Relaxed crystal structures

CuInTe2 (P-4m2), relaxed in r2SCAN:
{"group": "P-4m2", "cell": {"a": 4.415, "c": 6.23}, "sites": [["Cu", "1a", 0, 0, 0], ["In", "1c", 0.5, 0.5, 0.5], ["Te", "2g", 0, 0.5, 0.2176]]}

Li4CuAgSb2 (P-4m2), relaxed in r2SCAN:
{"group": "P-4m2", "cell": {"a": 4.546, "c": 6.522}, "sites": [["Cu", "1a", 0, 0, 0], ["Li", "1b", 0.5, 0.5, 0], ["Ag", "1c", 0.5, 0.5, 0.5], ["Li", "1d", 0, 0, 0.5], ["Sb", "2g", 0, 0.5, 0.2345], ["Li", "2g", 0, 0.5, 0.7631]]}

Li2CuSb (F-43m), relaxed in HSEsol:
{"group": "F-43m", "cell": {"a": 6.255}, "sites": [["Sb", "4a", 0, 0, 0], ["Cu", "4c", 0.25, 0.25, 0.25], ["Li", "4b", 0.5, 0.5, 0.5], ["Li", "4d", 0.75, 0.75, 0.75]]}

Li2CuSb (Cmcm), relaxed in r2SCAN:
{"group": "Cmcm", "cell": {"a": 8.241, "b": 7.575, "c": 4.437}, "sites": [["Li", "8g", 0.1881, 0.1222, 0.25], ["Cu", "4c", 0, 0.4223, 0.25], ["Sb", "4c", 0, 0.7709, 0.25]]}
